Relaxed surfaces of ThAl2 (Fd-3m)

Miller indices refer to the conventional cell with roughly a = 8.2 Å. A slab's termination, or an adsorbate's site, needn't be the most stable one. Unless it was free, the lattice is the bulk crystal's, which may come from another functional.

A (111) slab (12 Al and 6 Th atoms), relaxed in r2SCAN with the first 6 atoms held:
18
Lattice="5.6832 0 0 -2.8416 4.9218 0 0 0 27.8009" pbc="T T F"
Al 0 1.641 12.45
Al 2.842 1.641 12.45
Al 1.421 4.102 12.45
Th -1.421 4.102 14.19
Al 4.262 0.82 14.77
Th 1.421 2.461 15.351
Al 1.421 0.786 7.926
Al -0.03 3.298 7.926
Al 2.871 3.298 7.926
Th 4.262 0.82 9.379
Al 1.421 2.461 10.158
Th -1.421 4.102 10.798
Al -1.421 2.466 17.108
Al -2.837 4.919 17.108
Al -0.005 4.919 17.108
Th 1.421 2.461 18.744
Al -1.421 4.102 19.534
Th 4.262 0.82 19.794

A (111) slab (24 Al and 12 Th atoms), relaxed in r2SCAN with the first 14 atoms held:
36
Lattice="5.6832 0 0 0 9.8436 0 0 0 29.541" pbc="T T F"
Th 1.421 4.102 12.45
Th 4.262 9.023 12.45
Al 1.421 0.82 13.03
Al 4.262 5.742 13.03
Th 4.262 2.461 13.61
Th 1.421 7.383 13.61
Al 0 0 15.351
Al 2.842 0 15.351
Al 1.421 2.461 15.351
Al 0 4.922 15.351
Al 2.842 4.922 15.351
Al 4.262 7.383 15.351
Th 4.262 2.461 17.091
Th 1.421 7.383 17.091
Th 1.421 0.836 7.991
Al 4.262 2.365 8.353
Al 1.421 7.452 8.431
Th 1.421 4.136 8.921
Th 4.262 8.921 8.966
Al 2.844 1.638 10.679
Al 5.681 1.638 10.679
Al 4.262 4.093 10.674
Al 0.015 6.549 10.714
Al 2.827 6.549 10.714
Al 1.421 9.016 10.705
Al 1.421 4.119 17.694
Al 4.262 9.003 17.699
Th 1.421 0.799 18.266
Th 4.262 5.756 18.537
Al 1.421 5.783 19.931
Al 4.262 0.822 20.043
Al 0.006 3.234 19.988
Al 2.836 3.234 19.988
Al 0.044 8.219 19.987
Al 2.797 8.219 19.987
Th 1.421 0.8 21.552

A (311) slab (40 Al and 20 Th atoms), relaxed in r2SCAN:
60
Lattice="9.8436 0 0 3.2812 10.8825 0 0 0 27.7367" pbc="T T F"
Al 5.664 5.711 8.103
Th 8.982 1.739 8.76
Th 10.607 7.201 8.772
Al 8.132 4.968 8.956
Al 9.849 10.39 8.971
Al 2.434 2.184 9.13
Al 3.304 4.928 9.114
Al 4.131 7.666 9.122
Al 4.928 10.443 9.141
Th 5.694 2.723 9.295
Th 7.35 8.184 9.304
Al 10.643 4.197 10.224
Al 12.288 9.667 10.21
Th 4.097 0.243 11.188
Th 5.765 5.685 11.282
Al 7.384 0.757 11.387
Al 8.183 3.45 11.377
Al 9.019 6.198 11.377
Al 9.845 8.897 11.387
Al 3.26 3.452 11.464
Al 4.897 8.929 11.477
Th 2.429 6.69 11.724
Th 0.787 1.25 11.778
Al 5.744 2.712 12.617
Al 7.388 8.171 12.609
Th 10.679 4.211 13.627
Th 12.286 9.637 13.614
Al 3.303 1.958 13.854
Al 8.201 1.981 13.881
Al 4.102 4.699 13.868
Al 4.9 7.441 13.883
Al 9.845 7.418 13.855
Al 5.742 10.141 13.868
Th 7.368 5.188 14.11
Th 9.042 10.644 14.123
Al 0.815 1.227 15.127
Al 2.459 6.686 15.119
Th 5.774 2.709 16.013
Th 7.416 8.149 15.959
Al 3.306 0.47 16.26
Al 8.201 0.501 16.349
Al 4.943 5.947 16.273
Al 9.028 3.2 16.36
Al 9.864 5.949 16.36
Al 10.663 8.641 16.35
Th 2.438 3.714 16.455
Th 4.106 9.155 16.548
Al 7.404 5.201 17.513
Al 9.04 10.614 17.527
Th 0.853 1.214 18.433
Th 2.509 6.676 18.441
Al 4.072 1.733 18.615
Al 4.899 4.471 18.623
Al 5.769 7.214 18.607
Al 6.557 9.838 18.595
Al 9.915 4.431 18.781
Al 11.479 9.892 18.766
Th 7.44 2.198 18.965
Th 9.065 7.659 18.976
Al 2.539 3.688 19.634

A (100) slab (32 Al and 16 Th atoms), relaxed in r2SCAN:
48
Lattice="8.0373 0 0 0 8.0373 0 0 0 31.6946" pbc="T T F"
Th 1.005 7.033 7.985
Al 0.101 1.909 8.881
Al 1.908 4.119 8.881
Al 3.919 6.129 8.881
Al 6.128 7.936 8.881
Th 3.094 1.085 9.788
Th 6.952 4.943 9.788
Al 6.063 1.975 10.842
Al 3.984 4.053 10.842
Al 1.978 6.06 10.85
Al 0.032 8.006 10.85
Th 1.005 3.014 11.856
Th 5.023 7.033 11.856
Al 2.02 0.011 12.818
Al 4.024 2.015 12.809
Al 6.023 4.013 12.809
Al 8.027 6.017 12.818
Th 7.043 0.994 13.86
Th 3.004 5.034 13.86
Al 4.017 0.007 14.845
Al 2.016 2.007 14.845
Al 8.031 4.021 14.845
Al 6.03 6.021 14.845
Th 1.005 7.033 15.84
Th 5.023 3.014 15.855
Al 6.035 0.002 16.85
Al 8.035 2.003 16.85
Al 2.011 4.025 16.85
Al 4.012 6.026 16.85
Th 3.024 1.015 17.835
Th 7.022 5.013 17.835
Al 6.038 1.999 18.877
Al 4.008 4.029 18.877
Al 2.004 6.033 18.885
Al 0.005 8.032 18.885
Th 1.005 3.014 19.839
Th 5.023 7.033 19.839
Al 4.05 2.041 20.845
Al 5.996 3.987 20.845
Al 2.044 0.035 20.852
Al 8.003 5.993 20.852
Th 7.113 0.924 21.907
Th 2.934 5.104 21.907
Al 4.12 0.1 22.814
Al 2.109 2.11 22.814
Al 7.937 3.918 22.814
Al 5.927 5.928 22.814
Th 5.023 3.014 23.71

A (331) slab (48 Al and 24 Th atoms), relaxed in r2SCAN:
72
Lattice="5.6832 0 0 0 24.7726 0 0 0 26.6833" pbc="T T F"
Al 4.262 3.08 8.066
Th 1.421 20.688 8.247
Th 4.262 8.292 8.258
Al 4.262 11.434 8.762
Al -0.001 17.756 8.828
Al 2.842 17.756 8.828
Al 1.421 23.816 8.767
Al 2.842 5.291 8.915
Al 5.682 5.291 8.915
Th 1.421 2.375 9.339
Th 4.262 14.727 9.373
Th 4.262 0.26 9.71
Al 1.421 7.509 9.689
Al 4.262 19.936 9.691
Th 1.421 12.571 9.794
Al 1.421 15.948 10.399
Al 2.856 9.773 10.616
Al 5.669 9.773 10.616
Al 0.009 22.19 10.611
Al 2.833 22.19 10.611
Al 4.262 3.639 10.676
Th 1.421 19.334 11.328
Th 4.262 6.934 11.356
Al 4.262 12.069 11.424
Al 1.421 24.472 11.44
Th 4.262 17.25 11.746
Th 1.421 4.888 11.882
Al 0.006 14.312 12.266
Al 2.836 14.312 12.266
Al 0.005 1.943 12.354
Al 2.836 1.943 12.354
Al 1.421 8.152 12.497
Al 4.262 20.557 12.469
Th 1.421 11.408 13.008
Th 4.262 23.803 13.029
Al 1.421 16.605 13.26
Al 4.262 4.257 13.423
Th 4.262 9.454 13.676
Th 1.421 21.83 13.654
Al 1.421 0.304 14.214
Al 4.262 12.709 14.187
Al 2.847 18.918 14.33
Al 5.678 18.918 14.33
Al 2.847 6.549 14.417
Al 5.677 6.549 14.417
Th 4.262 15.973 14.801
Th 1.421 3.611 14.937
Al 4.262 21.162 15.243
Al 1.421 8.792 15.259
Th 1.421 13.927 15.328
Th 4.262 1.527 15.355
Al 1.421 17.222 16.008
Al 0.014 11.088 16.067
Al 2.828 11.088 16.067
Al 2.851 23.444 16.072
Al 5.674 23.444 16.072
Al 4.262 4.913 16.284
Th 4.262 8.29 16.889
Al 1.421 0.925 16.992
Al 4.262 13.352 16.994
Th 1.421 20.601 16.973
Th 1.421 6.134 17.31
Th 4.262 18.486 17.345
Al 0.001 15.57 17.768
Al 2.841 15.57 17.768
Al 0.001 3.105 17.855
Al 2.841 3.105 17.855
Al 1.421 9.427 17.921
Al 4.262 21.817 17.916
Th 4.262 0.173 18.437
Th 1.421 12.57 18.426
Al 1.421 17.781 18.617

A (110) slab (20 Al and 10 Th atoms), relaxed in r2SCAN:
30
Lattice="5.6832 0 0 0 8.0373 0 0 0 29.828" pbc="T T F"
Al 4.262 1.94 8.059
Th 1.421 1.077 9.206
Al 0.009 3.929 9.328
Al 2.832 3.929 9.328
Th 4.262 7.04 9.297
Al 1.421 6.036 10.528
Al 4.262 2.002 10.729
Al 0.01 0.013 12.041
Al 2.832 0.013 12.041
Th 4.262 5.065 12.053
Th 1.421 3.038 12.151
Al 4.262 2.021 13.505
Al 1.421 6.051 13.481
Th 1.421 1.003 14.914
Al 2.852 4.055 14.914
Al 5.673 4.055 14.914
Th 4.262 7.046 14.914
Al 4.262 2.021 16.323
Al 1.421 6.051 16.347
Th 1.421 3.038 17.677
Al 0.01 0.013 17.787
Al 2.832 0.013 17.787
Th 4.262 5.065 17.775
Al 4.262 2.002 19.099
Al 1.421 6.036 19.3
Al 0.009 3.929 20.501
Al 2.832 3.929 20.501
Th 4.262 7.04 20.531
Th 1.421 1.077 20.622
Al 4.262 1.94 21.769

A (211) slab (56 Al and 28 Th atoms), relaxed in r2SCAN:
84
Lattice="5.6832 0 0 0 27.8419 0 0 0 27.1042" pbc="T T F"
Al 0.033 2.315 7.982
Al 2.809 2.315 7.982
Al 4.262 6.945 8.612
Al 4.262 20.871 8.62
Th 1.421 5.235 8.66
Th 1.421 8.585 8.704
Th 1.421 19.292 8.746
Th 1.421 22.527 8.71
Al 1.421 27.81 8.809
Al 1.421 13.735 8.852
Al 0.02 11.574 9.57
Al 2.821 11.574 9.57
Al 0.048 25.53 9.594
Al 2.794 25.53 9.594
Al 1.421 16.24 10.016
Th 4.262 14.39 10.129
Th 4.262 0.452 10.159
Al 4.262 9.247 10.242
Al 1.421 2.263 10.336
Th 4.262 4.041 10.283
Th 4.262 18.027 10.31
Al 4.262 23.199 10.258
Al 0.006 6.946 11.067
Al 2.835 6.946 11.067
Al 0.006 20.899 11.083
Al 2.835 20.899 11.083
Al 1.421 4.632 11.87
Th 1.421 9.837 11.907
Al 4.262 11.591 11.93
Al 1.421 18.575 11.853
Th 1.421 23.768 11.924
Th 1.421 13.373 12.015
Al 4.262 25.495 11.996
Th 1.421 27.248 12.078
Al 0.002 16.25 12.591
Al 2.84 16.25 12.591
Al 2.858 2.314 12.71
Al 5.667 2.314 12.71
Al 4.262 13.946 13.485
Th 4.262 19.129 13.518
Th 4.262 5.22 13.552
Al 1.421 6.96 13.552
Th 4.262 8.701 13.553
Al 1.421 20.881 13.552
Th 4.262 22.634 13.586
Al 4.262 27.817 13.619
Al 2.858 11.607 14.394
Al 5.667 11.607 14.394
Al 0.002 25.513 14.513
Al 2.84 25.513 14.513
Th 1.421 14.515 15.026
Th 1.421 0.548 15.089
Al 4.262 16.267 15.109
Al 4.262 2.33 15.175
Th 1.421 4.084 15.198
Al 1.421 9.289 15.234
Th 1.421 17.995 15.18
Al 1.421 23.188 15.251
Al 0.006 6.975 16.037
Al 2.835 6.975 16.037
Al 0.006 20.864 16.021
Al 2.835 20.864 16.021
Th 4.262 9.88 16.821
Al 1.421 11.658 16.768
Al 4.262 18.564 16.847
Th 4.262 23.735 16.794
Al 4.262 4.674 16.862
Th 4.262 13.469 16.945
Th 4.262 27.373 16.975
Al 1.421 25.523 17.089
Al 0.02 2.347 17.534
Al 2.821 2.347 17.534
Al 0.048 16.233 17.51
Al 2.794 16.233 17.51
Al 1.421 0.186 18.252
Al 1.421 13.953 18.296
Th 1.421 5.336 18.401
Th 1.421 8.686 18.444
Th 1.421 19.236 18.394
Th 1.421 22.471 18.358
Al 4.262 6.976 18.492
Al 4.262 20.892 18.485
Al 0.033 11.606 19.123
Al 2.809 11.606 19.123

A (210) slab (48 Al and 24 Th atoms), relaxed in r2SCAN:
72
Lattice="9.8436 0 0 -3.2812 14.674 0 0 0 26.4031" pbc="T T F"
Al 4.17 0.21 8.061
Al 8.88 0.235 8.109
Th 0 5.409 8.448
Th 3.274 12.813 8.355
Al 3.316 5.179 8.811
Al -0.024 8.787 8.828
Al 6.554 12.547 8.842
Al 6.536 1.29 8.864
Th -0.071 12.063 9.124
Th 6.556 4.669 9.172
Al 8.961 2.531 9.599
Al 4.104 2.565 9.571
Al 2.362 9.921 9.576
Al 7.422 9.955 9.668
Th 1.611 0.466 9.965
Th 4.892 7.778 10.002
Al 8.136 7.314 10.385
Al 1.643 3.671 10.534
Al 4.909 11.028 10.526
Al 1.655 14.607 10.6
Th 1.619 6.954 10.887
Th 4.91 14.215 11.154
Al -0.846 4.76 11.38
Al 4.102 4.761 11.392
Al -2.441 12.125 11.441
Al 2.435 12.083 11.383
Th 6.552 2.582 11.899
Th -0.025 9.937 11.912
Al 6.535 5.859 12.192
Al 0.02 2.192 12.321
Al 3.27 9.527 12.252
Al -0.022 13.203 12.295
Th 3.26 1.83 12.719
Th 6.504 9.136 12.673
Al -0.804 6.98 13.122
Al 4.074 6.965 13.129
Al -2.433 14.312 13.274
Al 2.444 14.298 13.281
Th 1.662 4.773 13.684
Th 4.981 12.142 13.73
Al 4.901 4.411 14.082
Al 1.662 8.074 14.108
Al 8.23 0.744 14.211
Al -1.629 11.751 14.151
Th 8.213 4.021 14.504
Th 1.666 11.34 14.491
Al 0.82 1.842 15.011
Al 5.768 1.843 15.023
Al -0.794 9.194 15.02
Al 4.081 9.152 14.962
Th 6.574 7.062 15.249
Th 0.022 14.323 15.516
Al -0.014 6.671 15.803
Al 3.279 2.932 15.869
Al 6.575 10.249 15.877
Al 3.349 13.963 16.018
Th 3.311 6.137 16.438
Th 6.592 13.499 16.402
Al 4.062 11.322 16.735
Al 0.818 4.038 16.832
Al 5.804 4.072 16.804
Al -0.721 11.357 16.827
Th 8.21 1.934 17.231
Th 1.711 9.214 17.279
Al 8.23 5.314 17.539
Al 1.606 1.424 17.592
Al 4.931 8.73 17.561
Al 1.665 12.491 17.576
Th 4.922 1.194 17.955
Th -1.633 8.464 18.048
Al 0.752 6.393 18.342
Al 5.886 6.369 18.294
